Relaxed structures: β-In0.25Ga1.75O3/β-Al0.75In0.5Ga0.75O3 on β-In0.25Ga1.75O3(001)

Each layer is strained to the substrate's lattice, and an alloy is one ordered cell. In a superlattice, the layers' middles were held while the interfaces relaxed.

Bulk beta-Al0.75In0.5Ga0.75O3, strained in its (001) plane (Al0.75In0.5Ga0.75O3), relaxed in r2SCAN:
{"group": "Pm", "cell": {"a": 5.868, "b": 3.086, "c": 12.436, "beta": 102.78}, "sites": [["Al", "1a", 0.2113, 0, 0.9163], ["Al", "1b", 0.2988, 0.5, 0.1442], ["Al", "1b", 0.7067, 0.5, 0.8537], ["Ga", "1a", 0.7916, 0, 0.0853], ["Ga", "1b", 0.1983, 0.5, 0.4031], ["Ga", "1b", 0.8002, 0.5, 0.5971], ["In", "1a", 0.3315, 0, 0.6664], ["In", "1a", 0.667, 0, 0.3355], ["O", "1a", 0.1081, 0, 0.1486], ["O", "1a", 0.2552, 0, 0.4868], ["O", "1a", 0.4521, 0, 0.845], ["O", "1a", 0.5393, 0, 0.1562], ["O", "1a", 0.741, 0, 0.5139], ["O", "1a", 0.9034, 0, 0.8533], ["O", "1b", 0.0989, 0.5, 0.6724], ["O", "1b", 0.2505, 0.5, 0.9912], ["O", "1b", 0.4012, 0.5, 0.3081], ["O", "1b", 0.5998, 0.5, 0.6933], ["O", "1b", 0.7458, 0.5, 0.0036], ["O", "1b", 0.8993, 0.5, 0.3262]]}

A superlattice of the two layers (8 Al, 25 Ga, 7 In and 60 O atoms), relaxed in r2SCAN:
100
Lattice="12.436 0 0 0 3.086 0 5.8101 0 28.5876" pbc="T T T"
O 8.123 1.543 0.499
O 1.744 0 0.644
Ga 4.743 1.543 1.065
Al 11.141 0 1.26
O 5.684 0 1.453
O 12.026 1.543 1.453
Al 1.431 1.543 1.735
In 7.836 0 1.854
O 3.322 1.543 2.278
O 9.903 0 2.581
O 1.254 0 3.098
O 7.834 1.543 3.412
In 3.327 0 3.811
Al 9.683 1.543 4.043
O 5.432 0 4.249
O 11.506 1.543 4.257
Ga 12.469 0 4.53
Ga 6.387 1.543 4.579
O 2.889 1.543 5.146
O 9.439 0 5.17
O 12.845 0 6.341
O 6.936 1.543 6.289
Al 9.823 0 6.932
Ga 3.458 1.543 6.857
O 4.425 0 7.183
O 10.704 1.543 7.156
Al 12.543 1.543 7.433
In 6.56 0 7.62
O 2.013 1.543 8.019
O 8.623 0 8.31
O 12.38 0 8.809
O 6.545 1.543 9.155
In 2.009 0 9.54
Al 8.401 1.543 9.767
O 4.131 0 9.963
O 10.214 1.543 9.991
Ga 11.183 0 10.272
Ga 5.084 1.543 10.298
O 8.161 0 10.899
O 13.983 1.543 10.872
O 5.652 1.543 11.998
O 11.573 0 12.097
Ga 14.52 1.543 12.61
Al 8.554 0 12.651
O 3.077 0 12.845
O 9.438 1.543 12.927
Al 11.301 1.543 13.21
In 5.188 0 13.305
O 13.154 1.543 13.874
O 7.297 0 13.986
O 11.182 0 14.596
O 5.073 1.543 14.813
Ga 13.066 0 15.284
Ga 7.079 1.543 15.427
O 15.027 0 15.595
O 8.98 1.543 15.761
Ga 3.573 1.543 15.931
Ga 9.945 0 16.012
O 12.764 1.543 16.454
O 6.759 0 16.58
O 4.201 1.543 17.626
O 10.416 0 17.801
Ga 13.192 1.543 18.25
Ga 7.182 0 18.379
O 14.168 0 18.543
O 8.156 1.543 18.657
In 16.263 0 18.972
Ga 10.053 1.543 18.967
O 11.931 1.543 19.634
O 5.889 0 19.746
O 9.897 0 20.382
O 16.167 1.543 20.503
Ga 11.791 0 21.034
Ga 5.695 1.543 21.168
O 13.728 0 21.339
O 7.618 1.543 21.46
Ga 8.59 0 21.73
Ga 14.699 1.543 21.651
O 11.456 1.543 22.184
O 5.39 0 22.314
O 15.319 1.543 23.351
O 9.059 0 23.516
Ga 11.846 1.543 23.976
Ga 5.83 0 24.105
O 12.818 0 24.268
O 6.806 1.543 24.356
In 14.926 0 24.695
Ga 8.694 1.543 24.675
O 10.576 1.543 25.341
O 16.969 0 25.47
O 8.543 0 26.098
O 14.82 1.543 26.245
Ga 10.438 0 26.725
Ga 16.765 1.543 26.935
O 12.371 0 27.064
O 6.254 1.543 27.127
Ga 7.208 0 27.426
Ga 13.343 1.543 27.377
O 10.124 1.543 27.884
O 16.506 0 28.11
